Relaxed structures from a DFT study of these cases:
- solid Nb(C8H5F3NO)(OiPr)4 (C8H5F3NO has SMILES [O-]C(=Cc1ccccn1)C(F)(F)F); molecular crystal, 4 formula units per primitive cell
- gaseous Nb(C8H5F3NO)(OiPr)4 (C8H5F3NO has SMILES [O-]C(=Cc1ccccn1)C(F)(F)F); 4 formula units per primitive cell

They can include metastable forms, forms that only their symmetry keeps from distorting, and reference structures, such as a clean host or a free molecule. Many lattices were held, and may come from another functional.

The crystal (NbC20H33NO5F3), relaxed in rev-vdW-DF2 with the lattice free:
{"group": "P2_1/c", "cell": {"a": 8.16, "b": 18.874, "c": 17.381, "beta": 115.83}, "sites": [["C", "4e", 0.0207, 0.1711, 0.868], ["C", "4e", 0.0317, 0.0645, 0.7858], ["C", "4e", 0.0827, 0.5431, 0.2229], ["C", "4e", 0.0987, 0.0619, 0.3004], ["C", "4e", 0.1097, 0.1268, 0.8367], ["C", "4e", 0.1244, 0.2306, 0.9284], ["C", "4e", 0.1464, 0.0956, 0.5629], ["C", "4e", 0.1481, 0.0196, 0.7669], ["C", "4e", 0.207, 0.0155, 0.2809], ["C", "4e", 0.2192, 0.7103, 0.8519], ["C", "4e", 0.2251, 0.2194, 0.2124], ["C", "4e", 0.2362, 0.5726, 0.4985], ["C", "4e", 0.2383, 0.7098, 0.3453], ["C", "4e", 0.2496, 0.5272, 0.5736], ["C", "4e", 0.269, 0.6864, 0.9431], ["C", "4e", 0.3151, 0.0481, 0.071], ["C", "4e", 0.3243, 0.5062, 0.0424], ["C", "4e", 0.3344, 0.0671, 0.581], ["C", "4e", 0.4268, 0.2339, 0.2427], ["C", "4e", 0.4543, 0.6845, 0.185], ["F", "4e", 0.0492, 0.2045, 0.3955], ["F", "4e", 0.1171, 0.2244, 0.0053], ["F", "4e", 0.3036, 0.2343, 0.9453], ["H", "4e", 0.0609, 0.1, 0.4936], ["H", "4e", 0.0773, 0.6945, 0.8103], ["H", "4e", 0.079, 0.0598, 0.5903], ["H", "4e", 0.1141, 0.5249, 0.574], ["H", "4e", 0.1421, 0.5486, 0.4372], ["H", "4e", 0.1432, 0.2444, 0.6602], ["H", "4e", 0.1453, 0.6814, 0.3651], ["H", "4e", 0.1562, 0.1114, 0.3337], ["H", "4e", 0.1572, 0.1484, 0.5915], ["H", "4e", 0.1723, 0.5774, 0.2075], ["H", "4e", 0.1823, 0.713, 0.9684], ["H", "4e", 0.1864, 0.2265, 0.2652], ["H", "4e", 0.1872, 0.626, 0.5032], ["H", "4e", 0.1922, 0.1646, 0.1884], ["H", "4e", 0.2058, 0.6947, 0.2791], ["H", "4e", 0.2219, 0.0754, 0.0121], ["H", "4e", 0.2428, 0.5041, 0.9725], ["H", "4e", 0.2509, 0.6288, 0.9454], ["H", "4e", 0.253, 0.137, 0.8536], ["H", "4e", 0.259, 0.5439, 0.0689], ["H", "4e", 0.2901, 0.0353, 0.7878], ["H", "4e", 0.3098, 0.6993, 0.1603], ["H", "4e", 0.3228, 0.0789, 0.1263], ["H", "4e", 0.3499, 0.0275, 0.2988], ["H", "4e", 0.3714, 0.5774, 0.4991], ["H", "4e", 0.3787, 0.693, 0.3873], ["H", "4e", 0.4031, 0.1045, 0.5551], ["H", "4e", 0.4119, 0.6997, 0.9846], ["H", "4e", 0.4519, 0.0468, 0.0727], ["H", "4e", 0.4605, 0.5263, 0.0555], ["H", "4e", 0.4617, 0.2279, 0.1882], ["H", "4e", 0.4713, 0.6293, 0.2082], ["H", "4e", 0.4933, 0.6875, 0.1318], ["N", "4e", 0.1481, 0.5473, 0.7411], ["Nb", "4e", 0.384, 0.622, 0.7406], ["O", "4e", 0.1493, 0.6693, 0.6455], ["O", "4e", 0.3335, 0.6751, 0.8211], ["O", "4e", 0.3722, 0.56, 0.6512], ["O", "4e", 0.441, 0.0636, 0.6716], ["O", "4e", 0.4641, 0.1939, 0.7712]]}

A free molecule (20 C, 3 F, 33 H, 1 N, 1 Nb and 5 O atoms), relaxed in rev-vdW-DF2:
63
pbc="F F F"
H -3.15 3.265 -3.648
H -1.065 2.089 -4.48
H -3.632 3.231 -1.2
H -3.102 2.632 0.985
H 0.345 0.873 -2.822
H 2.415 -3.156 -1.174
H 2.788 -2.594 -2.826
H 1.785 -4.056 -2.584
H -0.742 -1.373 -3.528
H 0.904 -1.469 -4.224
H -0.077 -2.949 -4.031
H -3.016 -0.549 -1.144
H -4.131 -1.685 -0.337
H -2.746 -2.31 -1.278
H -1.624 -2.743 2.316
H -1.872 -3.617 0.775
H -3.279 -3.036 1.714
H 0.206 -1.09 3.429
H 1.906 -0.92 3.938
H 1.038 -2.457 4.23
H 3.295 -3.187 1.245
H 2.907 -3.732 2.901
H 3.745 -2.174 2.644
H 2.01 2.701 2.151
H 2.577 4.262 1.489
H 3.579 2.792 1.299
H 2.028 3.228 -2.139
H 3.587 3.101 -1.278
H 2.591 4.578 -1.113
H -0.008 -2.656 -1.533
H -2.556 -0.67 1.32
H 0.869 -2.825 1.754
H 0.809 3.24 0.039
F -1.883 0.74 3.833
F -0.78 2.637 3.813
F -2.92 2.606 3.314
O -0.226 1.068 1.595
O 1.091 -0.919 -1.605
O -0.863 -1.198 0.284
O 1.754 -1.034 1.268
O 1.799 1.453 -0.18
C -2.488 2.737 -2.959
C -1.34 2.087 -3.425
C -2.762 2.712 -1.605
C -2.188 2.113 0.702
C -0.549 1.412 -2.507
C -1.906 2.03 -0.707
C -1.364 1.682 1.705
N -0.822 1.346 -1.186
C -1.746 1.927 3.162
C 2.013 -3.052 -2.192
C 0.175 -1.979 -3.574
C -3.078 -1.504 -0.604
C -2.247 -2.799 1.411
C 1.164 -1.621 3.524
C 2.976 -2.852 2.243
C 2.547 3.175 1.317
C 2.556 3.482 -1.207
C 0.759 -2.185 -2.181
C -2.205 -1.478 0.649
C 1.633 -2.137 2.169
C 1.852 2.864 -0.004
Nb 0.666 -0.059 0.059

A free molecule (20 C, 3 F, 33 H, 1 N, 1 Nb and 5 O atoms), relaxed in rev-vdW-DF2:
63
pbc="F F F"
H -3.718 2.03 4.078
H -2.523 3.628 2.516
H -3.118 -0.39 3.986
H -1.85 -2.156 3.15
H -0.89 2.683 0.885
H -0.149 0.926 -3.682
H 0.236 2.67 -3.629
H -1.295 2.115 -4.371
H -2.38 3.473 -0.991
H -1.078 4.194 -1.982
H -2.604 3.667 -2.747
H -3.5 -1.139 0.344
H -4.144 -2.438 -0.697
H -3.872 -0.805 -1.372
H -2.578 -3.438 -2.563
H -0.93 -2.764 -2.728
H -2.346 -1.785 -3.208
H 3.024 0.939 -3.27
H 2.904 -0.733 -3.889
H 4.458 -0.126 -3.245
H 3.056 -2.352 -0.471
H 4.49 -2.127 -1.517
H 2.946 -2.696 -2.219
H 3.102 -0.993 1.827
H 3.748 -0.048 3.198
H 4.156 0.423 1.522
H 1.529 2.972 2.522
H 3.2 2.799 1.919
H 2.807 2.358 3.608
H -2.067 1.278 -2.135
H -1.68 -2.71 -0.352
H 3.43 0.075 -0.963
H 1.349 0.495 2.778
F 1.42 -3.594 2.593
F -0.672 -4.162 2.96
F 0.162 -4.283 0.931
O 0.546 -1.525 0.924
O -0.318 1.76 -1.172
O -1.213 -0.817 -0.991
O 1.558 -0.49 -1.591
O 1.617 0.964 0.797
C -2.975 1.67 3.364
C -2.321 2.557 2.501
C -2.652 0.327 3.308
C -1.305 -1.532 2.444
C -1.407 2.038 1.597
C -1.687 -0.145 2.386
C -0.244 -2.091 1.785
N -1.108 0.724 1.503
C 0.156 -3.534 2.075
C -0.578 1.931 -3.555
C -1.869 3.428 -1.964
C -3.48 -1.56 -0.672
C -1.974 -2.522 -2.478
C 3.365 -0.095 -3.118
C 3.395 -2.028 -1.467
C 3.361 0.019 2.169
C 2.435 2.35 2.572
C -1.27 2.047 -2.201
C -2.06 -1.953 -1.066
C 2.977 -0.586 -1.729
C 2.134 0.925 2.122
Nb 0.295 0.151 -0.328
